Relaxed crystal structures

Li4Ni3Sn(PO4)4 (Pm), relaxed in r2SCAN+U+rVV10:
{"group": "Pm", "cell": {"a": 4.719, "b": 5.818, "c": 10.817, "beta": 94.54}, "sites": [["Li", "2c", 0, 0.2525, 0], ["Li", "2c", 0.4201, 0.2391, 0.5367], ["Ni", "1a", -0.0314, 0, 0.7465], ["Ni", "1a", 0.5179, 0, 0.2084], ["Ni", "1b", 0.4844, 0.5, 0.7934], ["Sn", "1b", 0.9941, 0.5, 0.2989], ["P", "1a", 0.5691, 0, 0.9158], ["P", "1a", 0.8418, 0, 0.4353], ["P", "1b", 0.0228, 0.5, 0.6307], ["P", "1b", 0.4278, 0.5, 0.08], ["O", "1a", 0.1631, 0, 0.4407], ["O", "1a", 0.2464, 0, 0.9106], ["O", "1a", 0.7189, 0, 0.0486], ["O", "1a", 0.7266, 0, 0.5652], ["O", "1b", 0.1356, 0.5, 0.5012], ["O", "1b", 0.2749, 0.5, 0.9482], ["O", "1b", 0.7504, 0.5, 0.0818], ["O", "1b", 0.7, 0.5, 0.6289], ["O", "2c", 0.1701, 0.2881, 0.6961], ["O", "2c", 0.3136, 0.2828, 0.1439], ["O", "2c", 0.7038, 0.2066, 0.358], ["O", "2c", 0.6985, 0.2079, 0.8477]]}

NiTeO3 (Pnma), relaxed in r2SCAN+U+rVV10:
{"group": "Pnma", "cell": {"a": 5.947, "b": 7.466, "c": 5.201}, "sites": [["Ni", "4a", 0, 0, 0], ["Te", "4c", 0.0178, 0.25, 0.4842], ["O", "4c", 0.4479, 0.25, 0.6574], ["O", "8d", 0.1798, 0.5623, 0.6431]]}

Ni5ZrO4(BO3)2 (Pmc21), relaxed in r2SCAN+U+rVV10:
{"group": "Pmc2_1", "cell": {"a": 3.105, "b": 9.214, "c": 12.352}, "sites": [["Ni", "2a", 0, 0.2316, 0], ["Ni", "2a", 0, 0.2349, 0.2768], ["Ni", "2a", 0, 0.2373, 0.5685], ["Ni", "2b", 0.5, 0.0113, 0.1669], ["Ni", "2b", 0.5, 0.2376, 0.7777], ["Zr", "2b", 0.5, 0.4873, 0.3991], ["B", "2b", 0.5, 0.0286, 0.4219], ["B", "2b", 0.5, 0.4753, 0.1418], ["O", "2a", 0, 0.1378, 0.7079], ["O", "2a", 0, 0.1422, 0.1377], ["O", "2a", 0, 0.3491, 0.4273], ["O", "2a", 0, 0.3681, 0.8579], ["O", "2b", 0.5, 0.1016, 0.5192], ["O", "2b", 0.5, 0.1039, 0.3253], ["O", "2b", 0.5, 0.1228, 0.9219], ["O", "2b", 0.5, 0.3765, 0.6372], ["O", "2b", 0.5, 0.3956, 0.0463], ["O", "2b", 0.5, 0.4006, 0.239]]}

NiTeO4 (P21/c), relaxed in r2SCAN+U+rVV10:
{"group": "P2_1/c", "cell": {"a": 5.529, "b": 4.632, "c": 5.562, "beta": 113.29}, "sites": [["Ni", "2a", 0, 0, 0], ["Te", "2d", 0.5, 0, 0.5], ["O", "4e", 0.1754, 0.1861, 0.3604], ["O", "4e", 0.3496, 0.7224, 0.6725]]}

NiSb2O6 (P42/mnm), relaxed in r2SCAN+U+rVV10:
{"group": "P4_2/mnm", "cell": {"a": 4.645, "c": 9.246}, "sites": [["Ni", "2a", 0, 0, 0], ["Sb", "4e", 0, 0, 0.3324], ["O", "4f", 0.3091, 0.3091, 0], ["O", "8j", 0.3021, 0.3021, 0.3286]]}

SrNiTeO6 (P312), relaxed in r2SCAN+U+rVV10:
{"group": "P312", "cell": {"a": 5, "c": 5.422}, "sites": [["Sr", "1a", 0, 0, 0], ["Ni", "1d", "1/3", "2/3", 0.5], ["Te", "1f", "2/3", "1/3", 0.5], ["O", "6l", 0.0083, 0.3811, 0.697]]}

Ni6MnO8 (Fm-3m), relaxed in r2SCAN+U+rVV10:
{"group": "Fm-3m", "cell": {"a": 8.306}, "sites": [["Ni", "24d", 0, 0.25, 0.25], ["Mn", "4a", 0, 0, 0], ["O", "8c", 0.25, 0.25, 0.25], ["O", "24e", 0.2292, 0, 0]]}
